Relaxed crystal structures

NaZrHO2 (P4mm), relaxed in r2SCAN+rVV10:
{"group": "P4mm", "cell": {"a": 4.071, "c": 4.034}, "sites": [["Na", "1a", 0, 0, 0], ["Zr", "1b", 0.5, 0.5, 0.3788], ["O", "2c", 0.5, 0, 0.3278], ["H", "1b", 0.5, 0.5, 0.8713]]}

NaZr2H3O3 (R3m), relaxed in r2SCAN+rVV10:
{"group": "R3m", "cell": {"a": 3.523, "c": 28.215}, "sites": [["Na", "3a", 0, 0, 0.218], ["Zr", "3a", 0, 0, -0.0023], ["Zr", "3a", 0, 0, 0.4423], ["O", "3a", 0, 0, 0.6492], ["O", "3a", 0, 0, 0.0717], ["O", "3a", 0, 0, 0.7943], ["H", "3a", 0, 0, 0.9245], ["H", "3a", 0, 0, 0.3559], ["H", "3a", 0, 0, 0.5113]]}

Na2Zr3H4O5 (R3m), relaxed in r2SCAN+rVV10:
{"group": "R3m", "cell": {"a": 3.526, "c": 46.826}, "sites": [["Na", "3a", 0, 0, 0.5355], ["Na", "3a", 0, 0, 0.2651], ["Zr", "3a", 0, 0, 0.0034], ["Zr", "3a", 0, 0, 0.4038], ["Zr", "3a", 0, 0, 0.8024], ["O", "3a", 0, 0, 0.6613], ["O", "3a", 0, 0, 0.0484], ["O", "3a", 0, 0, 0.7483], ["O", "3a", 0, 0, 0.4478], ["O", "3a", 0, 0, 0.1475], ["H", "3a", 0, 0, 0.9598], ["H", "3a", 0, 0, 0.3522], ["H", "3a", 0, 0, 0.8443], ["H", "3a", 0, 0, 0.9013]]}

NaOH (P21/c), relaxed in r2SCAN+rVV10:
{"group": "P2_1/a", "cell": {"a": 6.839, "b": 3.344, "c": 5.363, "beta": 108.72}, "sites": [["Na", "4e", 0.0763, 0.2502, 0.8063], ["O", "4e", 0.1905, 0.2238, 0.2593], ["H", "4e", 0.2304, 0.3774, 0.4214]]}

NaOH·2H2O (Cm), relaxed in r2SCAN+rVV10:
{"group": "Cm", "cell": {"a": 6.166, "b": 3.702, "c": 6.607, "beta": 110.6}, "sites": [["Na", "2a", 0, 0, 0], ["O", "2a", 0.0576, 0, 0.502], ["O", "2a", 0.3902, 0, 0.2088], ["O", "2a", 0.603, 0, 0.7924], ["H", "2a", 0.2165, 0, 0.5081], ["H", "4b", 0.0854, 0.2946, 0.6874], ["H", "4b", 0.4461, 0.2048, 0.3147]]}

NaOH·2H2O (Pmm2), relaxed in r2SCAN+rVV10:
{"group": "Pmm2", "cell": {"a": 3.272, "b": 6.671, "c": 3.157}, "sites": [["Na", "1a", 0, 0, 0], ["O", "2h", 0.5, 0.2099, 0.4612], ["O", "1b", 0, 0.5, 0.6385], ["H", "1b", 0, 0.5, 0.9445], ["H", "4i", 0.2814, 0.3127, 0.5195]]}

NaOH·2H2O (Amm2), relaxed in r2SCAN+rVV10:
{"group": "Amm2", "cell": {"a": 6.633, "b": 3.602, "c": 5.856}, "sites": [["Na", "2a", 0, 0, 0], ["O", "4c", 0.2192, 0, 0.3173], ["O", "2b", 0.5, 0, 0.8682], ["H", "2b", 0.5, 0, 0.0331], ["H", "8f", 0.32, 0.2088, 0.3312]]}
